Relaxed surfaces of BeSe (P42/mnm)

Miller indices refer to the conventional cell with roughly a = 6.3 Å, c = 3.6 Å. A slab's termination, or an adsorbate's site, needn't be the most stable one. Unless it was free, the lattice is the bulk crystal's, which may come from another functional.

A (100) slab (8 Be and 8 Se atoms), relaxed in r2SCAN:
16
Lattice="3.6657 0 0 0 6.2677 0 0 0 24.3158" pbc="T T F"
Se 0 4.402 6.99
Be 0 2.371 7.516
Se 1.833 1.238 7.79
Be 1.833 5.15 7.947
Be 1.833 1.045 10.084
Se 1.833 5.081 10.232
Se 0 1.948 10.947
Be 0 4.213 11.104
Be 0 2.054 13.212
Se 0 4.319 13.369
Se 1.833 1.187 14.084
Be 1.833 5.223 14.232
Be 1.833 1.118 16.369
Se 1.833 5.03 16.526
Be 0 3.897 16.8
Se 0 1.866 17.326

A (301) slab (24 Be and 24 Se atoms), relaxed in r2SCAN:
48
Lattice="6.2677 0 0 0 12.6579 0 0 0 23.2398" pbc="T T F"
Se 5.041 5.309 6.888
Se 4.361 11.638 6.888
Se 1.181 1.074 7.069
Se 1.953 7.403 7.069
Be 0.806 5.652 7.462
Be 2.328 11.981 7.462
Be 5.392 0.719 7.587
Be 4.01 7.048 7.587
Be 2.057 2.117 8.795
Se 4.341 2.213 8.766
Be 1.076 8.446 8.795
Se 5.061 8.542 8.766
Be 5.228 4.262 8.857
Be 4.173 10.591 8.857
Se 1.231 4.187 9.032
Se 1.903 10.516 9.032
Se 4.357 5.4 10.578
Se 5.045 11.729 10.578
Be 4.157 1.108 10.746
Be 2.097 5.349 10.71
Be 5.244 7.437 10.746
Be 1.037 11.678 10.71
Se 1.903 1.055 10.816
Se 1.231 7.384 10.816
Se 5.036 2.252 12.424
Se 4.365 8.581 12.424
Be 1.023 2.198 12.493
Be 4.17 4.287 12.53
Be 2.11 8.527 12.493
Be 5.231 10.616 12.53
Se 1.911 4.235 12.662
Se 1.223 10.564 12.662
Se 5.037 5.448 14.208
Se 4.365 11.777 14.208
Be 5.191 1.19 14.445
Be 1.04 5.374 14.383
Be 4.21 7.519 14.445
Be 2.094 11.703 14.383
Se 1.207 1.094 14.473
Se 1.927 7.423 14.473
Be 2.258 2.588 15.653
Be 0.876 8.917 15.653
Be 5.462 3.984 15.778
Be 3.94 10.313 15.778
Se 4.315 2.233 16.171
Se 5.087 8.562 16.171
Se 1.227 4.327 16.352
Se 1.907 10.656 16.352

A (110) slab (12 Be and 12 Se atoms), relaxed in r2SCAN:
24
Lattice="3.6657 0 0 0 8.8639 0 0 0 27.1958" pbc="T T F"
Se 0 1.786 7.003
Be 1.833 2.829 7.593
Se 1.833 4.687 8.58
Be 0 0.551 8.702
Se 1.833 8.805 9.675
Be 0 4.547 9.781
Se 0 2.759 11.303
Be 1.833 1.533 11.405
Se 0 6.155 11.431
Be 1.833 7.37 11.485
Be 0 4.403 12.847
Se 1.833 0.063 13.103
Se 1.833 4.369 14.093
Be 0 0.029 14.349
Be 1.833 5.926 15.711
Be 1.833 2.899 15.791
Se 0 7.141 15.765
Se 0 1.673 15.893
Be 0 8.749 17.414
Se 1.833 4.491 17.521
Be 0 3.88 18.493
Se 1.833 8.609 18.616
Be 1.833 1.603 19.603
Se 0 2.646 20.193

A (001) slab (12 Be and 12 Se atoms), relaxed in r2SCAN:
24
Lattice="6.2677 0 0 0 6.2677 0 0 0 23.0644" pbc="T T F"
Se 4.348 1.919 6.847
Se 1.919 4.348 6.847
Be 2.3 2.3 7.341
Be 3.968 3.968 7.341
Be 5.161 1.106 8.719
Be 1.106 5.161 8.719
Se 1.174 1.174 8.786
Se 5.094 5.094 8.786
Se 4.327 1.941 10.606
Be 2.068 2.068 10.63
Be 4.2 4.2 10.63
Se 1.941 4.327 10.606
Be 5.202 1.066 12.434
Be 1.066 5.202 12.434
Se 1.193 1.193 12.458
Se 5.075 5.075 12.458
Be 2.028 2.028 14.346
Se 4.308 1.96 14.278
Be 4.24 4.24 14.346
Se 1.96 4.308 14.278
Be 5.434 0.834 15.723
Be 0.834 5.434 15.723
Se 1.214 1.214 16.217
Se 5.053 5.053 16.217
